Relaxed structures from a DFT study of CO adsorbed on Rh(111) precovered with 3.0 Cl per nm²

They can include metastable forms and reference structures, such as a clean host or a free molecule. Learned potentials proposed many of the starting structures, and made any amorphous part.

A slab (CCl3ORh64), relaxed in rev-vdW-DF2 with the first 32 atoms held:
69
Lattice="10.7803 0 0 -5.3901 9.336 0 0 0 22.5" pbc="T T F"
Rh 0 1.556 6
Rh 2.695 1.556 6
Rh 5.39 1.556 6
Rh 8.085 1.556 6
Rh -1.347 3.89 6
Rh 1.347 3.89 6
Rh 4.043 3.89 6
Rh 6.738 3.89 6
Rh -2.695 6.224 6
Rh 0 6.224 6
Rh 2.695 6.224 6
Rh 5.39 6.224 6
Rh -4.043 8.558 6
Rh -1.348 8.558 6
Rh 1.348 8.558 6
Rh 4.043 8.558 6
Rh 1.347 0.778 8.2
Rh 4.043 0.778 8.2
Rh 6.738 0.778 8.2
Rh 9.433 0.778 8.2
Rh 0 3.112 8.2
Rh 2.695 3.112 8.2
Rh 5.39 3.112 8.2
Rh 8.085 3.112 8.2
Rh -1.347 5.446 8.2
Rh 1.347 5.446 8.2
Rh 4.043 5.446 8.2
Rh 6.738 5.446 8.2
Rh -2.695 7.78 8.2
Rh 0 7.78 8.2
Rh 2.695 7.78 8.2
Rh 5.39 7.78 8.2
Rh 2.689 0.005 10.358
Rh 5.389 0.014 10.385
Rh -1.335 2.344 10.406
Rh 1.345 2.342 10.362
Rh 4.025 2.336 10.389
Rh 6.733 2.34 10.355
Rh 0.003 4.673 10.356
Rh 2.704 4.673 10.398
Rh 5.383 4.671 10.354
Rh 8.071 4.662 10.384
Rh -4.036 7.008 10.409
Rh -1.344 7.004 10.357
Rh 1.34 6.992 10.396
Rh 4.033 6.998 10.371
Rh 2.693 9.334 10.352
Rh 5.386 9.333 10.36
Rh 8.096 1.534 12.52
Rh 2.699 1.56 12.546
Rh 1.348 3.898 12.518
Rh 6.741 3.895 12.542
Rh 5.387 6.251 12.521
Rh -1.33 8.569 12.516
Rh 1.343 8.575 12.523
Rh 4.013 8.559 12.518
Rh 5.402 1.517 12.557
Rh -0.041 1.572 12.562
Rh -1.35 3.86 12.557
Rh 4.015 3.903 12.552
Rh -2.729 6.245 12.557
Rh 0.009 6.247 12.551
Rh -4.051 8.529 12.559
Rh 2.695 6.238 12.725
Cl 1.325 0.78 14.402
Cl 5.397 3.1 14.405
Cl -1.383 5.45 14.407
C 2.684 6.271 14.555
O 2.676 6.277 15.711

A slab (CCl3ORh64), relaxed in rev-vdW-DF2 with the first 32 atoms held:
69
Lattice="10.7803 0 0 -5.3901 9.336 0 0 0 22.5" pbc="T T F"
Rh 0 1.556 6
Rh 2.695 1.556 6
Rh 5.39 1.556 6
Rh 8.085 1.556 6
Rh -1.347 3.89 6
Rh 1.347 3.89 6
Rh 4.043 3.89 6
Rh 6.738 3.89 6
Rh -2.695 6.224 6
Rh 0 6.224 6
Rh 2.695 6.224 6
Rh 5.39 6.224 6
Rh -4.043 8.558 6
Rh -1.348 8.558 6
Rh 1.348 8.558 6
Rh 4.043 8.558 6
Rh 1.347 0.778 8.2
Rh 4.043 0.778 8.2
Rh 6.738 0.778 8.2
Rh 9.433 0.778 8.2
Rh 0 3.112 8.2
Rh 2.695 3.112 8.2
Rh 5.39 3.112 8.2
Rh 8.085 3.112 8.2
Rh -1.347 5.446 8.2
Rh 1.347 5.446 8.2
Rh 4.043 5.446 8.2
Rh 6.738 5.446 8.2
Rh -2.695 7.78 8.2
Rh 0 7.78 8.2
Rh 2.695 7.78 8.2
Rh 5.39 7.78 8.2
Rh -1.353 7.005 10.35
Rh 2.692 0.006 10.367
Rh 5.4 0.011 10.407
Rh 8.082 0.004 10.364
Rh 10.77 0.012 10.412
Rh 1.342 2.332 10.354
Rh 4.04 2.331 10.361
Rh 6.732 2.336 10.357
Rh 9.43 2.334 10.361
Rh -0.001 4.67 10.361
Rh 2.696 4.666 10.428
Rh 5.385 4.67 10.36
Rh 8.086 4.653 10.405
Rh -4.042 7.003 10.356
Rh 1.344 7.003 10.358
Rh 4.038 7.005 10.356
Rh 8.078 1.556 12.515
Rh -2.7 6.214 12.517
Rh -0.035 6.243 12.518
Rh 5.414 6.243 12.518
Rh -0.028 1.543 12.55
Rh 5.408 1.542 12.551
Rh 2.689 1.557 12.583
Rh -1.382 3.92 12.562
Rh 1.366 3.904 12.56
Rh 4.012 3.905 12.564
Rh 6.756 3.917 12.559
Rh 2.691 6.2 12.557
Rh -4.06 8.533 12.596
Rh -1.336 8.531 12.6
Rh 1.311 8.57 12.561
Rh 4.069 8.566 12.557
C 2.698 0.008 13.944
Cl -0.02 3.131 14.399
Cl 5.384 3.134 14.402
Cl 2.686 7.773 14.404
O 2.69 0.02 15.135

A slab (CCl3ORh64), relaxed in rev-vdW-DF2 with the first 32 atoms held:
69
Lattice="10.7803 0 0 -5.3901 9.336 0 0 0 22.5" pbc="T T F"
Rh 0 1.556 6
Rh 2.695 1.556 6
Rh 5.39 1.556 6
Rh 8.085 1.556 6
Rh -1.347 3.89 6
Rh 1.347 3.89 6
Rh 4.043 3.89 6
Rh 6.738 3.89 6
Rh -2.695 6.224 6
Rh 0 6.224 6
Rh 2.695 6.224 6
Rh 5.39 6.224 6
Rh -4.043 8.558 6
Rh -1.348 8.558 6
Rh 1.348 8.558 6
Rh 4.043 8.558 6
Rh 1.347 0.778 8.2
Rh 4.043 0.778 8.2
Rh 6.738 0.778 8.2
Rh 9.433 0.778 8.2
Rh 0 3.112 8.2
Rh 2.695 3.112 8.2
Rh 5.39 3.112 8.2
Rh 8.085 3.112 8.2
Rh -1.347 5.446 8.2
Rh 1.347 5.446 8.2
Rh 4.043 5.446 8.2
Rh 6.738 5.446 8.2
Rh -2.695 7.78 8.2
Rh 0 7.78 8.2
Rh 2.695 7.78 8.2
Rh 5.39 7.78 8.2
Rh -0.007 0.012 10.377
Rh 5.394 0 10.371
Rh 1.358 2.332 10.374
Rh 4.041 2.343 10.362
Rh 6.717 2.333 10.384
Rh 9.427 2.338 10.354
Rh -2.685 4.662 10.377
Rh -0.006 4.677 10.371
Rh 2.684 4.673 10.396
Rh 5.386 4.683 10.371
Rh -1.349 7.014 10.398
Rh 1.348 7.004 10.352
Rh 4.043 6.993 10.382
Rh 6.725 6.996 10.371
Rh -2.696 9.332 10.355
Rh 2.686 9.33 10.371
Rh 2.68 1.563 12.544
Rh 8.062 1.552 12.517
Rh 1.374 3.887 12.541
Rh 4.047 3.908 12.52
Rh 6.737 3.884 12.522
Rh -2.702 6.223 12.524
Rh -1.382 8.534 12.547
Rh -4.068 8.551 12.514
Rh 4.053 8.584 12.51
Rh -0.016 1.522 12.551
Rh 5.418 1.586 12.559
Rh -1.398 3.909 12.56
Rh -0.021 6.242 12.556
Rh 2.69 6.218 12.571
Rh 1.374 8.565 12.563
Rh 5.398 6.221 12.722
Cl 4.022 0.789 14.396
Cl -0.022 3.109 14.39
Cl 1.334 7.001 14.445
C 5.375 6.238 14.553
O 5.348 6.251 15.709

A slab (CCl3ORh64), relaxed in rev-vdW-DF2 with the first 32 atoms held:
69
Lattice="10.7803 0 0 -5.3901 9.336 0 0 0 22.5" pbc="T T F"
Rh 0 1.556 6
Rh 2.695 1.556 6
Rh 5.39 1.556 6
Rh 8.085 1.556 6
Rh -1.347 3.89 6
Rh 1.347 3.89 6
Rh 4.043 3.89 6
Rh 6.738 3.89 6
Rh -2.695 6.224 6
Rh 0 6.224 6
Rh 2.695 6.224 6
Rh 5.39 6.224 6
Rh -4.043 8.558 6
Rh -1.348 8.558 6
Rh 1.348 8.558 6
Rh 4.043 8.558 6
Rh 1.347 0.778 8.2
Rh 4.043 0.778 8.2
Rh 6.738 0.778 8.2
Rh 9.433 0.778 8.2
Rh 0 3.112 8.2
Rh 2.695 3.112 8.2
Rh 5.39 3.112 8.2
Rh 8.085 3.112 8.2
Rh -1.347 5.446 8.2
Rh 1.347 5.446 8.2
Rh 4.043 5.446 8.2
Rh 6.738 5.446 8.2
Rh -2.695 7.78 8.2
Rh 0 7.78 8.2
Rh 2.695 7.78 8.2
Rh 5.39 7.78 8.2
Rh 5.386 0.004 10.356
Rh 10.778 0 10.356
Rh -1.352 2.34 10.35
Rh 1.359 2.343 10.405
Rh 4.042 2.337 10.357
Rh 6.729 2.327 10.383
Rh -0.006 4.67 10.358
Rh 2.692 4.671 10.36
Rh 5.391 4.688 10.382
Rh 8.081 4.672 10.364
Rh -1.332 7.003 10.406
Rh 1.342 7 10.359
Rh 4.031 6.995 10.386
Rh 6.734 7.002 10.355
Rh -2.708 9.329 10.384
Rh 2.707 9.329 10.38
Rh 8.085 1.542 12.516
Rh -0.024 1.587 12.522
Rh 4.064 3.896 12.518
Rh 2.697 6.229 12.546
Rh 5.367 6.205 12.55
Rh -4.041 8.567 12.545
Rh 1.357 8.579 12.519
Rh 2.659 1.579 12.557
Rh 5.42 1.576 12.556
Rh -1.351 3.863 12.597
Rh 1.338 3.86 12.563
Rh 6.712 3.876 12.597
Rh -2.693 6.236 12.587
Rh -0.013 6.256 12.55
Rh -1.35 8.534 12.557
Rh 4.002 8.595 12.56
C 8.087 4.658 13.943
Cl 4.032 0.791 14.398
Cl 1.34 5.451 14.403
Cl 5.37 7.8 14.397
O -2.699 4.684 15.134
